Relaxed structures: Pnma YAlO3(110) on R-3m CdCl2(0001)

2 cells of YAlO3(110) on 7 of CdCl2(0001), with [1-1-1] along [41-50]; the film is strained by −1.7% and −3.0% in the plane and +1.2% along its normal. The learned potential PET-MAD placed the film on the substrate, for up to three pairs of terminations. DFT then relaxed up to 6 Å on each side of the interface, with the rest of the substrate held and the rest of the film rigid, and the same atoms of each slab alone.

The interface (36 Al, 28 Cd, 56 Cl, 108 O and 36 Y atoms), relaxed in r2SCAN+rVV10:
264
Lattice="-1.9201 9.977 0 -7.6803 -6.6513 0 0 0 56" pbc="T T F"
Cl -7.683 -2.219 6.521
Cl -3.843 -2.219 6.521
Cl -5.763 1.107 6.521
Cl -1.923 1.107 6.521
Cl -7.683 4.432 6.521
Cl -3.843 4.432 6.521
Cl -1.923 7.758 6.521
Cd -5.762 -3.326 7.964
Cd -7.682 -0.001 7.964
Cd -3.842 -0.001 7.964
Cd -0.002 -0.001 7.964
Cd -5.762 3.325 7.964
Cd -1.922 3.325 7.964
Cd -3.842 6.65 7.964
Cl -7.683 -4.435 9.399
Cl -5.763 -1.109 9.399
Cl -1.923 -1.109 9.399
Cl -7.683 2.217 9.399
Cl -3.843 2.217 9.399
Cl -5.763 5.542 9.399
Cl -1.923 5.542 9.399
Cl -5.76 -3.326 12.361
Cl -7.68 0 12.361
Cl -3.84 0 12.361
Cl 0 0 12.361
Cl -5.76 3.326 12.361
Cl -1.92 3.326 12.361
Cl -3.84 6.651 12.361
Cd -7.68 -4.434 13.801
Cd -5.76 -1.109 13.801
Cd -1.92 -1.109 13.801
Cd -7.68 2.217 13.801
Cd -3.84 2.217 13.801
Cd -5.76 5.543 13.801
Cd -1.92 5.543 13.801
Cl -7.68 -2.217 15.24
Cl -3.84 -2.217 15.24
Cl -5.76 1.109 15.24
Cl -1.92 1.109 15.24
Cl -7.68 4.434 15.24
Cl -3.84 4.434 15.24
Cl -1.92 7.76 15.24
Cl -7.68 -4.434 18.153
Cl -5.76 -1.109 18.153
Cl -1.92 -1.109 18.153
Cl -7.68 2.217 18.153
Cl -3.84 2.217 18.153
Cl -5.76 5.543 18.153
Cl -1.92 5.543 18.153
Cd -7.68 -2.217 19.593
Cd -3.84 -2.217 19.593
Cd -5.76 1.109 19.593
Cd -1.92 1.109 19.593
Cd -7.68 4.434 19.593
Cd -3.84 4.434 19.593
Cd -1.92 7.76 19.593
Cl -5.76 -3.326 21.032
Cl -7.68 0 21.032
Cl -3.84 0 21.032
Cl 0 0 21.032
Cl -5.76 3.326 21.032
Cl -1.92 3.326 21.032
Cl -3.84 6.651 21.032
Cl -3.846 -2.258 23.961
Cl -7.635 -2.182 24.028
Cl -5.759 1.141 24.03
Cl -3.826 4.331 23.996
Cl -7.645 4.459 24.007
Cl -1.874 7.787 24.033
Cl -1.915 1.087 24.056
Cd -3.822 6.577 25.306
Cd -3.889 -0.028 25.356
Cd -1.831 3.323 25.442
Cd -5.748 -3.321 25.498
Cd -7.664 0.01 25.541
Cd -9.518 3.332 25.488
Cd -5.775 3.355 25.494
Cl -1.979 -1.156 26.774
Cl -1.962 5.535 26.847
Cl -7.647 -4.479 26.888
Cl -5.717 -1.091 26.898
Cl -7.62 2.23 26.923
Cl -3.799 2.256 26.943
Cl -5.707 5.587 26.89
O -1.014 3.68 29.431
O -1.916 8.554 29.43
Y -3.16 3.484 29.532
Y -2.151 -1.499 29.593
O -2.485 0.707 29.8
O -3.504 5.707 29.777
O -4.326 -1.113 30.05
O -5.31 3.863 30.049
Al -4.019 0.493 30.831
Al -5.003 5.474 30.828
Al -7.9 -2.698 30.901
Al -8.838 2.268 30.898
O -3.475 2.298 31.432
O -4.447 7.272 31.46
Y -2.347 6.23 31.632
O -5.574 0.778 31.675
Y -1.375 1.236 31.667
O -6.551 5.77 31.666
O -7.303 -4.089 31.81
O -6.988 -1.498 31.773
O -8.257 0.893 31.834
O -7.955 3.487 31.771
O -1.694 4.145 31.948
O -2.662 9.11 31.91
Y -4.82 -2.051 31.981
Y -5.781 2.931 31.985
O -3.2 -0.243 32.298
O -4.168 4.743 32.289
Al -5.929 -4.91 32.773
Al -6.883 0.075 32.78
Al -2.112 -1.578 32.978
Al -3.072 3.42 32.973
O -1.938 2.113 33.635
O -2.888 7.096 33.627
Y -7.956 -2.761 33.816
Y -8.915 2.219 33.811
O -3.503 -2.274 33.932
O -4.464 2.715 33.925
O -7.243 -5.572 34.042
O -5.839 -3.407 33.985
O -5.618 -0.764 33.96
O -6.796 1.583 33.988
O -6.581 4.226 33.959
O -8.194 -0.584 34.058
Y -3.881 0.61 34.261
Y -4.839 5.596 34.259
O -1.667 -0.446 34.407
O -2.636 4.545 34.413
Al -4.956 -2.137 35.062
Al -1.107 1.192 35.083
Al -5.916 2.853 35.061
Al -2.067 6.18 35.082
O -8.215 -3.82 35.79
O -9.175 1.169 35.79
Y -6.059 -4.871 35.941
Y -7.019 0.118 35.941
O -2.669 1.315 36.083
O -3.629 6.303 36.083
O -4.295 -3.523 36.176
O -4.043 -0.889 36.172
O -5.255 1.465 36.176
O -5.003 4.099 36.172
O -6.387 -1.99 36.263
O -7.347 2.998 36.263
Y -1.904 -1.482 36.406
Y -2.864 3.506 36.406
O -0.292 0.293 36.557
O -1.252 5.282 36.557
Al -7.791 -2.681 37.262
Al -3.95 0.645 37.263
Al -8.751 2.307 37.262
Al -4.91 5.633 37.263
O -6.649 -3.992 37.969
O -7.609 0.997 37.969
Y -5.038 -2.218 38.119
Y -5.998 2.77 38.119
O -2.645 -0.176 38.35
O -1.514 3.279 38.261
O -3.605 4.813 38.35
O -2.474 8.267 38.261
O -5.231 -0.027 38.443
O -3.859 2.178 38.355
O -6.191 4.962 38.443
O -4.819 7.166 38.355
Y -0.882 1.171 38.586
Y -1.842 6.159 38.586
O -7.368 -1.543 38.736
O -8.328 3.445 38.736
Al -5.832 -4.891 39.443
Al -1.992 -1.565 39.442
Al -6.792 0.097 39.443
Al -2.952 3.423 39.442
O -5.258 -3.251 40.148
O -6.218 1.738 40.148
Y -4.062 0.687 40.299
Y -5.022 5.676 40.299
O -7.392 -4.767 40.441
O -8.352 0.221 40.441
O -1.086 -0.32 40.53
O -2.298 2.034 40.534
O -2.046 4.668 40.53
O -3.258 7.023 40.534
O -3.43 -1.421 40.622
O -4.39 3.567 40.622
Y -7.587 -2.576 40.764
Y -8.547 2.413 40.764
O -5.975 -0.8 40.915
O -6.936 4.188 40.915
Al -4.834 -2.112 41.62
Al -0.993 1.214 41.621
Al -5.794 2.876 41.62
Al -1.953 6.202 41.621
O -4.651 1.566 42.327
O -5.612 6.554 42.327
Y -2.081 -1.649 42.477
Y -3.041 3.339 42.477
O -6.237 -2.804 42.619
O -7.197 2.185 42.619
O -7.368 -6.258 42.708
O -8.329 -1.27 42.708
O -0.902 2.747 42.713
O -1.862 7.735 42.713
O -2.274 0.543 42.801
O -3.234 5.531 42.801
Y -6.565 0.077 42.944
Y -7.525 5.066 42.944
O -4.41 -0.974 43.094
O -5.37 4.014 43.094
Al -7.667 -2.659 43.823
Al -3.838 0.666 43.804
Al -8.627 2.33 43.823
Al -4.798 5.655 43.804
O -3.266 2.306 44.468
O -4.226 7.294 44.468
Y -1.069 1.248 44.623
Y -2.029 6.236 44.623
O -5.392 0.782 44.819
O -6.352 5.771 44.819
O -7.009 -4.04 44.916
O -6.78 -1.394 44.897
O -7.969 0.949 44.916
O -7.74 3.594 44.897
O -1.438 4.135 44.96
O -2.398 9.124 44.96
Y -4.664 -2.026 45.067
Y -5.624 2.962 45.067
O -3.011 -0.251 45.254
O -3.971 4.738 45.254
Al -1.871 -1.564 45.908
Al -2.831 3.424 45.908
Al -5.734 -4.869 46.099
Al -6.694 0.119 46.099
O -1.731 2.097 46.59
O -2.691 7.085 46.59
Y -7.799 -2.736 46.889
O -3.25 -2.295 46.942
Y -8.759 2.252 46.889
O -4.21 2.694 46.942
O -5.641 -3.287 47.1
O -5.317 -0.693 47.057
O -6.601 1.701 47.1
O -6.277 4.296 47.057
O -7.035 -5.573 47.206
O -7.995 -0.585 47.206
Y -3.55 0.606 47.252
Y -4.51 5.594 47.252
O -1.469 -0.443 47.44
O -2.429 4.546 47.44
Al -4.734 -2.084 47.974
Al -5.694 2.905 47.974
Al -0.893 1.385 48.06
Al -1.854 6.374 48.06
O -0.591 3.004 48.835
O -1.551 7.993 48.835
O -2.391 1.15 49.119
O -3.351 6.138 49.119
Y -2.763 3.37 49.309
Y -3.723 8.358 49.309
O -3.945 -1.744 49.436
O -4.905 3.245 49.436

The strained slab of Pnma YAlO3(110) alone (36 Al, 108 O and 36 Y atoms), relaxed in r2SCAN+rVV10:
180
Lattice="-1.9201 9.977 0 -7.6803 -6.6513 0 0 0 33.6" pbc="T T F"
O -0.988 3.597 6.819
O -1.948 8.586 6.819
Y -2.159 -1.49 6.93
Y -3.119 3.498 6.93
O -2.513 0.732 7.128
O -3.473 5.72 7.128
O -4.313 -1.11 7.415
O -5.273 3.878 7.415
Al -4.012 0.502 8.188
Al -4.972 5.49 8.188
Al -7.866 -2.687 8.264
Al -8.826 2.301 8.264
O -3.45 2.32 8.803
O -4.41 7.309 8.803
O -5.556 0.802 9.032
Y -1.36 1.274 8.992
O -6.516 5.791 9.032
Y -2.32 6.262 8.993
O -6.965 -1.476 9.131
O -7.925 3.513 9.131
O -7.275 -4.067 9.19
O -8.235 0.922 9.19
O -1.672 4.173 9.297
O -2.632 9.162 9.297
Y -4.797 -2.035 9.351
Y -5.757 2.954 9.351
O -3.178 -0.216 9.651
O -4.138 4.772 9.651
Al -5.902 -4.889 10.139
Al -6.862 0.099 10.139
Al -2.083 -1.543 10.338
Al -3.043 3.446 10.338
O -1.904 2.135 10.985
O -2.864 7.123 10.985
Y -7.928 -2.74 11.176
Y -8.889 2.248 11.176
O -5.809 -3.381 11.347
O -3.475 -2.248 11.287
O -5.591 -0.739 11.319
O -6.769 1.607 11.347
O -4.435 2.74 11.287
O -6.551 4.25 11.319
O -7.208 -5.548 11.415
O -8.168 -0.56 11.415
Y -3.852 0.634 11.622
Y -4.812 5.622 11.622
O -1.646 -0.42 11.772
O -2.606 4.569 11.772
Al -4.928 -2.111 12.424
Al -1.079 1.217 12.442
Al -5.888 2.878 12.424
Al -2.039 6.205 12.442
O -8.188 -3.795 13.151
O -9.148 1.194 13.151
Y -6.032 -4.846 13.301
Y -6.992 0.143 13.301
O -2.642 1.34 13.444
O -3.602 6.329 13.444
O -4.268 -3.498 13.537
O -4.016 -0.864 13.533
O -5.228 1.49 13.537
O -4.976 4.124 13.533
O -6.36 -1.965 13.624
O -7.32 3.024 13.624
Y -1.877 -1.457 13.767
Y -2.837 3.531 13.767
O -0.265 0.319 13.918
O -1.225 5.307 13.918
Al -7.764 -2.656 14.623
Al -3.923 0.67 14.624
Al -8.724 2.332 14.623
Al -4.883 5.658 14.624
O -6.622 -3.967 15.33
O -7.582 1.022 15.33
Y -5.011 -2.193 15.48
Y -5.971 2.795 15.48
O -1.487 3.304 15.622
O -2.447 8.292 15.622
O -2.618 -0.151 15.711
O -3.832 2.203 15.716
O -3.578 4.838 15.711
O -4.792 7.191 15.716
O -5.204 -0.001 15.804
O -6.164 4.987 15.804
Y -0.855 1.196 15.946
Y -1.815 6.184 15.946
O -7.341 -1.518 16.097
O -8.301 3.47 16.097
Al -5.805 -4.866 16.803
Al -1.965 -1.54 16.803
Al -6.765 0.123 16.803
Al -2.925 3.448 16.803
O -5.231 -3.226 17.509
O -6.191 1.763 17.509
Y -4.035 0.712 17.66
Y -4.995 5.701 17.66
O -7.365 -4.742 17.802
O -8.325 0.246 17.802
O -1.059 -0.295 17.891
O -2.271 2.059 17.895
O -2.019 4.693 17.891
O -3.231 7.048 17.895
O -3.403 -1.396 17.982
O -4.363 3.593 17.982
Y -7.56 -2.551 18.125
Y -8.52 2.438 18.125
O -5.948 -0.775 18.276
O -6.909 4.213 18.276
Al -4.807 -2.087 18.981
Al -0.966 1.239 18.982
Al -5.767 2.901 18.981
Al -1.926 6.227 18.982
O -4.624 1.591 19.688
O -5.585 6.579 19.688
Y -2.054 -1.624 19.838
Y -3.014 3.364 19.838
O -6.21 -2.778 19.98
O -7.17 2.21 19.98
O -7.341 -6.233 20.069
O -8.302 -1.244 20.069
O -0.875 2.772 20.074
O -1.835 7.76 20.074
O -2.247 0.568 20.162
O -3.207 5.556 20.162
Y -6.538 0.102 20.305
Y -7.498 5.091 20.305
O -4.383 -0.949 20.455
O -5.343 4.039 20.455
Al -7.64 -2.634 21.184
Al -3.811 0.691 21.165
Al -8.6 2.355 21.184
Al -4.771 5.68 21.165
O -3.239 2.331 21.829
O -4.199 7.319 21.829
Y -1.042 1.273 21.983
Y -2.002 6.262 21.983
O -5.365 0.808 22.18
O -6.325 5.796 22.18
O -6.982 -4.015 22.277
O -6.753 -1.369 22.258
O -7.942 0.974 22.277
O -7.713 3.619 22.258
O -1.411 4.16 22.321
O -2.371 9.149 22.321
Y -4.637 -2.001 22.428
Y -5.597 2.987 22.428
O -2.984 -0.226 22.615
O -3.945 4.763 22.615
Al -1.844 -1.539 23.269
Al -2.804 3.449 23.269
Al -5.707 -4.844 23.46
Al -6.667 0.144 23.46
O -1.704 2.122 23.951
O -2.664 7.111 23.951
Y -7.772 -2.711 24.249
Y -8.732 2.277 24.249
O -3.223 -2.269 24.303
O -4.183 2.719 24.303
O -5.29 -0.668 24.418
O -6.25 4.321 24.418
O -5.614 -3.262 24.461
O -6.574 1.726 24.461
O -7.008 -5.548 24.567
O -7.968 -0.56 24.567
Y -3.523 0.631 24.612
Y -4.483 5.619 24.612
O -1.442 -0.418 24.801
O -2.402 4.571 24.801
Al -4.707 -2.059 25.335
Al -5.667 2.93 25.335
Al -0.866 1.41 25.421
Al -1.827 6.399 25.421
O -8.244 -3.622 26.196
O -9.204 1.367 26.196
O -2.364 1.175 26.479
O -3.324 6.163 26.479
Y -2.736 3.395 26.67
Y -3.696 8.383 26.67
O -3.918 -1.719 26.797
O -4.878 3.27 26.797

The interface (36 Al, 28 Cd, 56 Cl, 108 O and 36 Y atoms), relaxed in r2SCAN+rVV10:
264
Lattice="-1.9201 9.977 0 -7.6803 -6.6513 0 0 0 56" pbc="T T F"
Cl -7.683 -2.219 6.808
Cl -3.843 -2.219 6.808
Cl -5.763 1.107 6.808
Cl -1.923 1.107 6.808
Cl -7.683 4.432 6.808
Cl -3.843 4.432 6.808
Cl -1.923 7.758 6.808
Cd -5.762 -3.326 8.251
Cd -7.682 -0.001 8.251
Cd -3.842 -0.001 8.251
Cd -0.002 -0.001 8.251
Cd -5.762 3.325 8.251
Cd -1.922 3.325 8.251
Cd -3.842 6.65 8.251
Cl -7.683 -4.435 9.687
Cl -5.763 -1.109 9.687
Cl -1.923 -1.109 9.687
Cl -7.683 2.217 9.687
Cl -3.843 2.217 9.687
Cl -5.763 5.542 9.687
Cl -1.923 5.542 9.687
Cl -5.76 -3.326 12.648
Cl -7.68 0 12.648
Cl -3.84 0 12.648
Cl 0 0 12.648
Cl -5.76 3.326 12.648
Cl -1.92 3.326 12.648
Cl -3.84 6.651 12.648
Cd -7.68 -4.434 14.088
Cd -5.76 -1.109 14.088
Cd -1.92 -1.109 14.088
Cd -7.68 2.217 14.088
Cd -3.84 2.217 14.088
Cd -5.76 5.543 14.088
Cd -1.92 5.543 14.088
Cl -7.68 -2.217 15.527
Cl -3.84 -2.217 15.527
Cl -5.76 1.109 15.527
Cl -1.92 1.109 15.527
Cl -7.68 4.434 15.527
Cl -3.84 4.434 15.527
Cl -1.92 7.76 15.527
Cl -7.68 -4.434 18.44
Cl -5.76 -1.109 18.44
Cl -1.92 -1.109 18.44
Cl -7.68 2.217 18.44
Cl -3.84 2.217 18.44
Cl -5.76 5.543 18.44
Cl -1.92 5.543 18.44
Cd -7.68 -2.217 19.88
Cd -3.84 -2.217 19.88
Cd -5.76 1.109 19.88
Cd -1.92 1.109 19.88
Cd -7.68 4.434 19.88
Cd -3.84 4.434 19.88
Cd -1.92 7.76 19.88
Cl -5.76 -3.326 21.319
Cl -7.68 0 21.319
Cl -3.84 0 21.319
Cl 0 0 21.319
Cl -5.76 3.326 21.319
Cl -1.92 3.326 21.319
Cl -3.84 6.651 21.319
Cl -7.638 -2.245 24.227
Cl -5.684 1.114 24.203
Cl -7.701 4.474 24.234
Cl -3.828 -2.255 24.309
Cl -1.942 1.087 24.283
Cl -3.784 4.478 24.318
Cl -1.982 7.758 24.252
Cd -7.627 0.035 25.526
Cd -5.802 3.366 25.599
Cd -3.833 -0.065 25.734
Cd -1.855 3.312 25.682
Cd -1.924 9.962 25.702
Cd -5.76 -3.342 25.767
Cd -3.835 6.673 25.821
Cl -7.67 2.191 27.043
Cl -3.892 2.233 27.039
Cl -7.695 -4.477 27.139
Cl -5.785 -1.116 27.126
Cl -1.769 5.566 27.082
Cl -1.913 -1.091 27.204
Cl -5.738 5.514 27.174
O -2.706 3.807 29.629
Y -8.417 -0.759 29.832
O -6.769 0.65 29.815
Y -4.447 2.622 29.842
O -6.519 3.55 29.814
O -7.661 -2.783 29.905
O -3.943 0.51 29.892
O -2.815 6.751 29.914
Al -5.426 0.007 30.83
Al -1.495 3.282 30.787
Al -6.308 4.79 30.976
Al -2.548 8.049 30.99
O -2.158 9.726 31.17
O -4.071 -3.517 31.267
Y -6.326 -3.047 31.625
Y -2.507 0.269 31.581
Y -7.404 2.24 31.567
O -8.864 0.633 31.793
O -2.923 2.411 31.827
O -4.969 3.995 31.783
O -8.108 -4.366 31.906
O -4.286 -0.984 31.947
O -6.754 -0.902 31.874
O -5.401 1.441 31.923
O -1.51 4.716 31.895
Y -3.51 5.573 31.931
O -7.648 4.559 32.116
O -3.831 7.913 32.189
Al -7.418 -5.783 32.845
Al -3.608 -2.421 32.88
Al -8.301 -0.7 32.956
Al -4.486 2.635 32.959
O -5.265 -2.756 33.635
O -1.408 0.543 33.603
Y -5.42 -0.308 33.815
O -8.607 2.787 33.758
Y -1.579 2.966 33.784
O -4.807 6.129 33.814
O -3.59 3.846 34.032
O -2.209 6.109 33.989
O -7.76 -2.082 34.093
O -7.461 0.475 34.089
O -3.881 1.271 34.083
O -5.99 2.793 34.062
Y -6.621 4.887 34.265
Y -2.75 8.239 34.27
O -7.024 -4.6 34.362
O -3.191 -1.261 34.387
Al -7.408 2.06 35.026
Al -6.466 -2.925 35.093
Al -2.623 0.396 35.092
Al -3.581 5.391 35.06
O -5.905 -1.274 35.798
O -2.065 2.052 35.798
Y -8.249 -0.766 35.948
Y -4.409 2.56 35.948
O -5.166 -3.786 36.091
O -1.325 -0.46 36.091
O -8.801 1.384 36.183
O -7.37 3.609 36.18
O -4.961 4.71 36.183
O -3.529 6.935 36.18
O -6.209 1.294 36.271
O -2.369 4.62 36.271
Y -7.497 -5.51 36.414
Y -3.657 -2.184 36.414
O -7.665 -3.118 36.564
O -3.825 0.208 36.564
Al -5.533 -0.117 37.269
Al -1.693 3.209 37.269
Al -6.494 4.872 37.271
Al -2.654 8.198 37.271
O -7.242 -0.44 37.976
O -3.402 2.886 37.976
Y -7.41 1.95 38.126
Y -3.57 5.275 38.126
O -4.859 -1.528 38.269
O -1.018 1.798 38.269
O -6.107 -4.942 38.357
O -2.266 -1.617 38.357
O -9.457 2.807 38.362
O -5.617 6.133 38.362
O -5.903 3.552 38.45
O -2.063 6.878 38.45
Y -6.659 -2.793 38.593
Y -2.819 0.532 38.593
O -5.162 1.039 38.743
O -1.322 4.365 38.743
Al -7.479 -5.63 39.449
Al -3.639 -2.304 39.449
Al -8.439 -0.642 39.45
Al -4.599 2.684 39.45
O -7.876 1.003 40.156
O -4.036 4.328 40.156
Y -6.38 4.836 40.306
Y -2.54 8.162 40.306
O -7.137 -1.509 40.449
O -3.297 1.816 40.449
O -7.421 -4.091 40.538
O -5.012 -2.991 40.541
O -3.581 -0.766 40.538
O -1.172 0.335 40.541
O -8.18 3.571 40.629
O -4.34 6.897 40.629
Y -5.629 0.092 40.772
Y -1.789 3.418 40.772
O -5.796 2.484 40.922
O -1.956 5.81 40.922
Al -6.545 -2.828 41.629
Al -2.705 0.497 41.629
Al -7.505 2.159 41.628
Al -3.665 5.485 41.628
O -9.213 1.836 42.335
O -5.373 5.162 42.335
Y -7.462 -5.751 42.485
Y -3.621 -2.425 42.485
O -6.83 0.748 42.627
O -2.99 4.074 42.627
O -8.078 -2.666 42.715
O -5.668 -1.568 42.721
O -4.238 0.66 42.715
O -1.828 1.758 42.721
O -5.954 -4.148 42.809
O -2.114 -0.822 42.809
Y -8.631 -0.517 42.951
Y -4.79 2.809 42.951
O -7.134 3.315 43.102
O -3.293 6.641 43.102
Al -6.573 4.97 43.808
Al -2.733 8.296 43.808
Al -5.623 -0.018 43.856
Al -1.783 3.308 43.856
O -4.09 -3.335 44.516
O -0.25 -0.01 44.516
Y -6.427 -2.859 44.632
Y -2.587 0.466 44.632
O -5.597 1.548 44.832
O -5.286 4.11 44.791
O -1.757 4.874 44.832
O -1.446 7.436 44.791
O -7.008 -0.746 44.892
O -3.167 2.579 44.892
O -4.409 -0.747 45.111
Y -7.622 2.382 45.101
O -0.568 2.578 45.111
Y -3.781 5.708 45.101
O -7.777 4.809 45.274
O -3.937 8.135 45.274
Al -8.573 -0.582 45.935
Al -4.733 2.744 45.935
Al -7.524 -5.494 46.037
Al -3.684 -2.168 46.037
O -5.389 -2.528 46.734
O -1.549 0.798 46.734
O -7.679 0.633 46.998
O -6.282 2.955 47.041
O -8.767 3.052 46.966
O -3.839 3.958 46.998
O -2.442 6.281 47.041
O -4.927 6.377 46.966
O -8.059 -1.933 47.108
Y -5.681 -0.205 47.093
O -4.219 1.392 47.108
Y -1.841 3.121 47.093
Y -6.703 5.097 47.305
Y -2.863 8.422 47.305
O -7.052 -4.394 47.661
O -3.212 -1.068 47.661
Al -6.705 -2.717 47.913
Al -2.865 0.608 47.913
Al -7.665 2.071 48.102
Al -3.825 5.397 48.102
O -6.464 -1.435 49.022
Y -8.536 -0.553 49.024
O -9.17 1.518 49.008
O -2.624 1.891 49.022
Y -4.696 2.773 49.024
O -5.33 4.844 49.008
O -6.392 1.503 49.199
O -2.552 4.829 49.199

The strained slab of Pnma YAlO3(110) alone (36 Al, 108 O and 36 Y atoms), relaxed in r2SCAN+rVV10:
180
Lattice="-1.9201 9.977 0 -7.6803 -6.6513 0 0 0 33.6" pbc="T T F"
O -2.663 3.73 6.988
O -6.771 0.635 7.226
O -6.491 3.56 7.218
O -7.636 -2.797 7.333
Y -8.403 -0.785 7.281
O -3.947 0.517 7.314
Y -4.427 2.621 7.255
O -2.793 6.705 7.348
Al -1.477 3.255 8.19
Al -5.422 0.007 8.253
Al -6.288 4.791 8.393
Al -2.542 8.018 8.412
O -2.143 9.695 8.58
O -5.982 6.457 8.709
Y -7.413 2.243 8.924
Y -2.491 0.261 8.986
Y -6.321 -3.065 9.055
O -8.85 0.617 9.217
O -2.921 2.4 9.237
O -4.949 3.988 9.191
O -8.105 -4.395 9.319
O -6.746 -0.915 9.29
O -5.417 1.444 9.344
O -1.501 4.695 9.304
O -4.273 -0.978 9.373
Y -3.499 5.562 9.398
O -7.636 4.545 9.528
O -3.823 7.902 9.614
Al -7.405 -5.8 10.267
Al -3.603 -2.423 10.305
Al -8.289 -0.713 10.379
Al -4.485 2.627 10.377
O -1.4 0.528 11.02
O -5.259 -2.756 11.061
Y -5.412 -0.31 11.24
O -8.593 2.775 11.177
Y -1.575 2.947 11.197
O -4.804 6.126 11.249
O -3.579 3.846 11.441
O -2.203 6.1 11.408
O -7.76 -2.098 11.512
O -7.454 0.457 11.52
O -3.869 1.268 11.502
O -5.971 2.79 11.498
Y -6.616 4.877 11.689
Y -2.739 8.234 11.694
O -7.016 -4.61 11.779
O -3.183 -1.267 11.812
Al -7.398 2.05 12.445
Al -6.459 -2.932 12.516
Al -2.616 0.387 12.514
Al -3.575 5.383 12.489
O -5.898 -1.282 13.22
O -2.058 2.044 13.22
Y -8.242 -0.774 13.37
Y -4.402 2.551 13.37
O -5.159 -3.794 13.513
O -1.319 -0.469 13.513
O -8.794 1.376 13.605
O -7.363 3.601 13.602
O -4.954 4.701 13.605
O -3.523 6.926 13.602
O -6.202 1.286 13.693
O -2.362 4.612 13.693
Y -7.491 -5.518 13.836
Y -3.65 -2.193 13.836
O -7.658 -3.126 13.986
O -3.818 0.199 13.986
Al -5.527 -0.125 14.691
Al -1.686 3.2 14.691
Al -6.487 4.864 14.693
Al -2.647 8.189 14.693
O -7.235 -0.448 15.398
O -3.395 2.877 15.398
Y -7.403 1.941 15.549
Y -3.563 5.267 15.549
O -4.852 -1.537 15.691
O -1.012 1.789 15.691
O -6.1 -4.951 15.779
O -2.26 -1.625 15.779
O -9.45 2.799 15.784
O -5.61 6.124 15.784
O -5.896 3.544 15.873
O -2.056 6.87 15.873
Y -6.652 -2.802 16.015
Y -2.812 0.524 16.015
O -5.155 1.031 16.166
O -1.315 4.356 16.166
Al -7.472 -5.638 16.871
Al -3.632 -2.313 16.871
Al -8.432 -0.65 16.872
Al -4.592 2.676 16.872
O -7.87 0.994 17.578
O -4.029 4.32 17.578
Y -6.373 4.828 17.728
Y -2.533 8.154 17.728
O -7.13 -1.518 17.871
O -3.29 1.808 17.871
O -7.414 -4.1 17.96
O -5.006 -2.999 17.963
O -3.574 -0.774 17.96
O -1.165 0.326 17.963
O -8.174 3.562 18.051
O -4.333 6.888 18.051
Y -5.622 0.084 18.194
Y -1.782 3.409 18.194
O -5.79 2.476 18.344
O -1.95 5.801 18.344
Al -7.498 2.151 19.05
Al -3.658 5.477 19.05
Al -6.538 -2.837 19.051
Al -2.698 0.489 19.051
O -9.207 1.828 19.757
O -5.366 5.154 19.757
Y -7.455 -5.759 19.907
Y -3.614 -2.434 19.907
O -6.823 0.74 20.049
O -2.983 4.066 20.049
O -8.071 -2.674 20.138
O -5.662 -1.576 20.143
O -4.231 0.651 20.138
O -1.821 1.749 20.143
O -5.947 -4.157 20.231
O -2.107 -0.831 20.231
Y -8.624 -0.526 20.373
Y -4.784 2.8 20.373
O -7.127 3.307 20.524
O -3.287 6.633 20.524
Al -6.567 4.962 21.23
Al -2.727 8.288 21.23
Al -5.616 -0.026 21.279
Al -1.776 3.299 21.279
O -4.083 -3.344 21.939
O -0.243 -0.018 21.939
Y -6.42 -2.868 22.054
Y -2.58 0.458 22.054
O -5.279 4.102 22.213
O -1.439 7.428 22.213
O -7.001 -0.755 22.315
O -5.59 1.54 22.255
O -3.161 2.571 22.315
O -1.75 4.865 22.255
O -4.402 -0.756 22.533
Y -7.615 2.374 22.523
O -0.562 2.57 22.533
Y -3.775 5.7 22.523
O -7.77 4.8 22.696
O -3.93 8.126 22.696
Al -8.566 -0.591 23.357
Al -4.726 2.735 23.357
Al -7.518 -5.503 23.459
Al -3.677 -2.177 23.459
O -5.383 -2.536 24.157
O -1.542 0.79 24.157
O -7.672 0.624 24.42
O -8.761 3.043 24.389
O -3.832 3.95 24.42
O -4.92 6.369 24.389
O -8.053 -1.942 24.53
Y -5.674 -0.213 24.515
O -4.213 1.384 24.53
O -6.275 2.947 24.463
Y -1.834 3.112 24.515
O -2.435 6.273 24.463
Y -6.696 5.088 24.727
Y -2.856 8.414 24.727
O -7.045 -4.402 25.083
O -3.205 -1.077 25.083
Al -6.699 -2.726 25.335
Al -2.858 0.6 25.335
Al -7.658 2.062 25.524
Al -3.818 5.388 25.524
O -6.457 -1.443 26.444
Y -8.529 -0.561 26.446
O -9.164 1.51 26.43
O -2.617 1.882 26.444
Y -4.689 2.764 26.446
O -5.323 4.835 26.43
O -6.385 1.494 26.621
O -2.545 4.82 26.621
